Relaxed structures: Pnma Ru4Si3(001) on R-3m Sb(01-15)

6 cells of Ru4Si3(001) on 4 of Sb(01-15), with [1-20] along [3-411]; the film is strained by +3.6% and −1.9% in the plane and −0.8% along its normal. The learned potential PET-MAD placed the film on the substrate, for up to three pairs of terminations. DFT then relaxed up to 6 Å on each side of the interface, with the rest of the substrate held and the rest of the film rigid, and the same atoms of each slab alone.

The interface (96 Ru, 48 Sb and 72 Si atoms), relaxed in r2SCAN+rVV10:
216
Lattice="-6.4945 7.3031 0 -10.8241 -7.3031 0 0 0 40.32" pbc="T T F"
Sb -10.822 -4.027 6.572
Sb -6.492 -4.027 6.572
Sb -8.657 3.276 6.572
Sb -4.328 3.276 6.572
Sb -8.658 -5.807 7.282
Sb -10.822 1.497 7.282
Sb -6.493 1.497 7.282
Sb -2.163 1.497 7.282
Sb -12.994 -0.974 8.392
Sb -8.664 -0.974 8.392
Sb -4.334 -0.974 8.392
Sb -6.499 6.329 8.392
Sb -10.828 -2.747 9.134
Sb -6.498 -2.747 9.134
Sb -8.663 4.556 9.134
Sb -4.333 4.556 9.134
Sb -8.666 -5.127 10.152
Sb -10.831 2.176 10.152
Sb -6.501 2.176 10.152
Sb -2.171 2.176 10.152
Sb -10.83 -6.914 10.932
Sb -12.995 0.389 10.932
Sb -8.665 0.389 10.932
Sb -4.336 0.389 10.932
Sb -6.58 -1.817 12.227
Sb -15.143 -1.919 12.265
Sb -10.87 -1.863 12.271
Sb -8.679 5.455 12.415
Sb -12.923 -3.755 12.91
Sb -10.936 3.717 12.854
Sb -8.678 -3.589 12.959
Sb -6.462 3.551 13.075
Sb -13.072 1.436 13.816
Sb -10.851 -6.062 13.912
Sb -4.643 1.126 14.292
Sb -9.077 1.674 14.343
Sb -15.07 -0.434 14.73
Sb -2.107 -0.427 15.068
Sb -11.067 -0.09 15.446
Sb -6.392 4.898 15.736
Sb -12.879 -2.823 15.846
Sb -6.969 0.268 15.816
Sb -9.28 -2.221 16.399
Sb -10.66 -4.937 16.53
Sb -5.539 -2.417 16.619
Sb -8.706 3.508 16.573
Sb -13.16 2.043 16.662
Sb -4.127 2.613 16.697
Ru -11.47 0.465 18.137
Ru -12.734 -4.743 18.18
Ru -7.362 -1.125 18.189
Si -2.601 0.159 18.222
Si -6.655 1.462 18.175
Ru -5.777 4 18.185
Ru -8.826 -5.796 18.28
Ru -3.464 -2.184 18.286
Si -12.176 -1.995 18.254
Si -16.012 -0.925 18.31
Si -8.108 -3.439 18.413
Si -10.649 2.672 18.382
Ru -9.955 -1.927 19.117
Ru -8.347 2.851 19.112
Si -5.166 -0.695 19.242
Si -9.161 0.47 19.172
Ru -4.472 1.61 19.198
Si -14.476 -3.131 19.311
Si -7.661 5.359 19.26
Si -10.574 -4.366 19.35
Ru -5.909 -3.283 19.376
Ru -0.46 0.367 19.402
Si -13.118 1.691 19.435
Ru -13.847 -0.771 19.452
Ru -6.948 0.693 20.446
Ru -12.288 -2.991 20.471
Si -7.633 -1.703 20.544
Si -11.576 -0.487 20.487
Ru -2.971 -0.516 20.537
Si -2.206 1.901 20.513
Si -6.166 3.125 20.49
Ru -8.411 -4.152 20.584
Si -15.581 0.709 20.574
Ru -10.792 1.891 20.576
Si -10.156 4.395 20.566
Ru -5.478 5.51 20.573
Ru -9.401 -0.419 21.517
Ru -3.957 3.246 21.537
Ru -7.962 4.445 21.526
Ru -10.837 -5.229 21.605
Ru -5.434 -1.557 21.559
Ru -13.341 0.892 21.627
Si -14.121 -1.705 21.824
Si -0.769 -0.492 21.806
Si -4.729 0.755 21.822
Si -6.164 -4.09 21.856
Si -10.17 -2.9 21.907
Si -8.688 1.903 21.911
Ru -11.869 -1.311 22.715
Ru -2.445 1.108 22.746
Ru -6.406 2.318 22.713
Ru -7.865 -2.533 22.756
Ru -15.798 -0.111 22.761
Ru -10.411 3.56 22.757
Ru -8.586 -4.97 23.228
Ru -12.555 -3.753 23.228
Ru -3.174 -1.318 23.228
Ru -7.143 -0.101 23.228
Ru -11.112 1.116 23.228
Ru -5.699 4.767 23.228
Si -10.875 -5.383 24.06
Si -5.463 -1.731 24.06
Si -9.432 -0.514 24.06
Si -13.401 0.703 24.06
Si -4.02 3.137 24.06
Si -7.989 4.355 24.06
Ru -6.148 -4.045 24.408
Ru -10.117 -2.828 24.408
Ru -14.086 -1.611 24.408
Ru -0.736 -0.394 24.408
Ru -4.705 0.823 24.408
Ru -8.674 2.041 24.408
Ru -7.63 -1.755 25.432
Ru -11.599 -0.538 25.432
Ru -15.568 0.679 25.432
Ru -2.218 1.896 25.432
Ru -6.187 3.113 25.432
Ru -10.156 4.331 25.432
Si -8.35 -4.166 25.454
Si -12.319 -2.949 25.454
Si -2.938 -0.514 25.454
Si -6.907 0.703 25.454
Si -10.876 1.92 25.454
Si -5.464 5.572 25.454
Ru -10.593 -4.449 26.695
Si -5.883 -3.165 26.657
Si -9.851 -1.948 26.657
Ru -5.181 -0.797 26.695
Si -13.82 -0.731 26.657
Ru -9.15 0.42 26.695
Si -0.47 0.486 26.657
Ru -13.118 1.637 26.695
Si -4.439 1.703 26.657
Si -8.408 2.921 26.657
Ru -3.737 4.071 26.695
Ru -7.706 5.288 26.695
Si -8.856 -5.901 27.789
Si -12.825 -4.684 27.789
Ru -8.116 -3.399 27.753
Ru -12.085 -2.182 27.753
Si -3.444 -2.249 27.789
Ru -16.053 -0.965 27.753
Si -7.412 -1.032 27.789
Si -11.381 0.185 27.789
Ru -2.704 0.252 27.753
Ru -6.673 1.47 27.753
Ru -10.641 2.687 27.753
Si -5.969 3.836 27.789
Ru -11.077 -6.092 29.014
Si -10.358 -3.685 28.991
Si -14.326 -2.467 28.991
Ru -5.665 -2.441 29.014
Ru -9.634 -1.223 29.014
Ru -13.603 -0.006 29.014
Si -4.946 -0.033 28.991
Si -8.914 1.184 28.991
Si -12.883 2.401 28.991
Ru -4.222 2.428 29.014
Ru -8.191 3.645 29.014
Si -7.471 6.053 28.991
Ru -8.585 -5.012 30.048
Ru -12.554 -3.795 30.048
Ru -3.173 -1.36 30.048
Ru -7.142 -0.143 30.048
Ru -11.111 1.074 30.048
Ru -5.699 4.725 30.048
Si -7.811 -2.429 30.492
Si -11.779 -1.212 30.492
Si -15.748 0.005 30.492
Si -2.398 1.222 30.492
Si -6.367 2.439 30.492
Si -10.336 3.657 30.492
Ru -6.151 -4.125 31.211
Ru -10.12 -2.908 31.211
Ru -14.088 -1.69 31.211
Ru -0.739 -0.473 31.211
Ru -4.708 0.744 31.211
Ru -8.676 1.961 31.211
Ru -10.849 -5.347 31.634
Ru -5.437 -1.696 31.634
Ru -9.406 -0.479 31.634
Ru -13.375 0.738 31.634
Ru -3.994 3.173 31.634
Ru -7.963 4.39 31.634
Si -8.544 -4.854 32.533
Si -12.513 -3.637 32.533
Si -3.132 -1.203 32.533
Si -7.101 0.014 32.533
Si -11.07 1.232 32.533
Si -5.658 4.883 32.533
Ru -7.859 -2.558 32.94
Ru -11.828 -1.34 32.94
Ru -15.797 -0.123 32.94
Ru -2.447 1.094 32.94
Ru -6.416 2.311 32.94
Ru -10.385 3.528 32.94
Si -11.098 -6.199 33.838
Ru -10.403 -3.786 33.776
Ru -14.371 -2.568 33.776
Si -5.686 -2.548 33.838
Si -9.655 -1.331 33.838
Si -13.624 -0.114 33.838
Ru -4.99 -0.134 33.776
Ru -8.959 1.083 33.776
Ru -12.928 2.3 33.776
Si -4.243 2.321 33.838
Si -8.212 3.538 33.838
Ru -7.516 5.952 33.776

The strained slab of Pnma Ru4Si3(001) alone (96 Ru and 72 Si atoms), relaxed in r2SCAN+rVV10:
168
Lattice="-6.4945 7.3031 0 -10.8241 -7.3031 0 0 0 28.8" pbc="T T F"
Si -8.121 -3.474 6.626
Si -12.09 -2.257 6.626
Si -16.058 -1.04 6.626
Si -2.709 0.178 6.626
Si -6.678 1.395 6.626
Si -10.646 2.612 6.626
Ru -8.818 -5.906 6.65
Ru -12.787 -4.689 6.65
Ru -3.406 -2.255 6.65
Ru -7.375 -1.038 6.65
Ru -11.344 0.179 6.65
Ru -5.932 3.831 6.65
Si -10.562 -4.494 7.582
Ru -5.902 -3.331 7.639
Ru -9.871 -2.114 7.639
Ru -13.84 -0.896 7.639
Si -5.15 -0.843 7.582
Ru -0.49 0.321 7.639
Si -9.119 0.375 7.582
Ru -4.459 1.538 7.639
Si -13.088 1.592 7.582
Ru -8.428 2.755 7.639
Si -3.707 4.026 7.582
Si -7.676 5.243 7.582
Ru -8.345 -4.263 8.905
Ru -12.314 -3.046 8.905
Si -7.615 -1.785 8.874
Si -11.584 -0.568 8.874
Ru -2.933 -0.612 8.905
Si -15.552 0.649 8.874
Ru -6.902 0.606 8.905
Ru -10.87 1.823 8.905
Si -2.203 1.866 8.874
Si -6.172 3.084 8.874
Si -10.14 4.301 8.874
Ru -5.458 5.474 8.905
Ru -10.827 -5.322 9.897
Ru -5.415 -1.67 9.897
Ru -9.384 -0.453 9.897
Ru -13.353 0.764 9.897
Ru -3.972 3.199 9.897
Ru -7.941 4.416 9.897
Si -10.126 -2.958 10.102
Si -14.095 -1.741 10.102
Si -4.714 0.693 10.102
Si -8.683 1.91 10.102
Si -12.652 3.128 10.102
Si -7.239 6.779 10.102
Ru -7.862 -2.604 11.084
Ru -11.831 -1.387 11.084
Ru -15.8 -0.17 11.084
Ru -2.45 1.047 11.084
Ru -6.419 2.264 11.084
Ru -10.388 3.482 11.084
Ru -8.573 -5.043 11.549
Ru -12.541 -3.825 11.549
Ru -3.161 -1.391 11.549
Ru -7.129 -0.174 11.549
Ru -11.098 1.043 11.549
Ru -5.686 4.695 11.549
Si -10.862 -5.455 12.381
Si -5.45 -1.804 12.381
Si -9.419 -0.587 12.381
Si -13.387 0.63 12.381
Si -4.006 3.065 12.381
Si -7.975 4.282 12.381
Ru -6.135 -4.118 12.729
Ru -10.104 -2.901 12.729
Ru -14.073 -1.684 12.729
Ru -0.723 -0.466 12.729
Ru -4.692 0.751 12.729
Ru -8.661 1.968 12.729
Si -8.337 -4.238 13.775
Si -12.306 -3.021 13.775
Ru -7.617 -1.828 13.753
Ru -11.586 -0.611 13.753
Si -2.925 -0.587 13.775
Ru -15.555 0.606 13.753
Si -6.894 0.63 13.775
Si -10.863 1.848 13.775
Ru -2.205 1.824 13.753
Ru -6.174 3.041 13.753
Ru -10.143 4.258 13.753
Si -5.45 5.499 13.775
Ru -10.579 -4.522 15.016
Si -5.869 -3.238 14.978
Si -9.838 -2.021 14.978
Ru -5.167 -0.87 15.016
Si -13.807 -0.804 14.978
Ru -9.136 0.347 15.016
Si -0.457 0.414 14.978
Ru -13.105 1.564 15.016
Si -4.426 1.631 14.978
Si -8.395 2.848 14.978
Ru -3.724 3.999 15.016
Ru -7.693 5.216 15.016
Si -12.811 -4.756 16.11
Ru -8.102 -3.472 16.074
Ru -12.071 -2.255 16.074
Si -7.399 -1.105 16.11
Ru -16.04 -1.037 16.074
Si -11.368 0.112 16.11
Ru -2.69 0.18 16.074
Si -15.337 1.329 16.11
Ru -6.659 1.397 16.074
Ru -10.628 2.614 16.074
Si -5.956 3.764 16.11
Si -9.925 4.981 16.11
Ru -11.064 -6.165 17.336
Si -10.344 -3.757 17.312
Si -14.313 -2.54 17.312
Ru -5.652 -2.513 17.336
Ru -9.621 -1.296 17.336
Ru -13.589 -0.079 17.336
Si -4.932 -0.106 17.312
Si -8.901 1.111 17.312
Si -12.87 2.329 17.312
Ru -4.209 2.356 17.336
Ru -8.177 3.573 17.336
Si -7.458 5.98 17.312
Ru -8.572 -5.085 18.369
Ru -12.54 -3.867 18.369
Ru -3.16 -1.433 18.369
Ru -7.128 -0.216 18.369
Ru -11.097 1.001 18.369
Ru -5.685 4.653 18.369
Si -7.797 -2.502 18.813
Si -11.766 -1.285 18.813
Si -15.735 -0.068 18.813
Si -2.385 1.15 18.813
Si -6.354 2.367 18.813
Si -10.323 3.584 18.813
Ru -10.106 -2.98 19.532
Ru -14.075 -1.763 19.532
Ru -4.694 0.671 19.532
Ru -8.663 1.889 19.532
Ru -12.632 3.106 19.532
Ru -7.22 6.757 19.532
Ru -10.836 -5.42 19.955
Ru -5.424 -1.769 19.955
Ru -9.393 -0.551 19.955
Ru -13.361 0.666 19.955
Ru -3.98 3.1 19.955
Ru -7.949 4.317 19.955
Si -8.53 -4.927 20.854
Si -12.499 -3.71 20.854
Si -3.119 -1.275 20.854
Si -7.087 -0.058 20.854
Si -11.056 1.159 20.854
Si -5.644 4.811 20.854
Ru -7.846 -2.63 21.261
Ru -11.815 -1.413 21.261
Ru -15.783 -0.196 21.261
Ru -2.434 1.021 21.261
Ru -6.402 2.239 21.261
Ru -10.371 3.456 21.261
Ru -10.389 -3.858 22.098
Ru -14.358 -2.641 22.098
Ru -4.977 -0.207 22.098
Ru -8.946 1.011 22.098
Ru -12.915 2.228 22.098
Ru -7.503 5.879 22.098
Si -11.085 -6.272 22.159
Si -5.673 -2.621 22.159
Si -9.642 -1.403 22.159
Si -13.611 -0.186 22.159
Si -4.23 2.248 22.159
Si -8.198 3.465 22.159
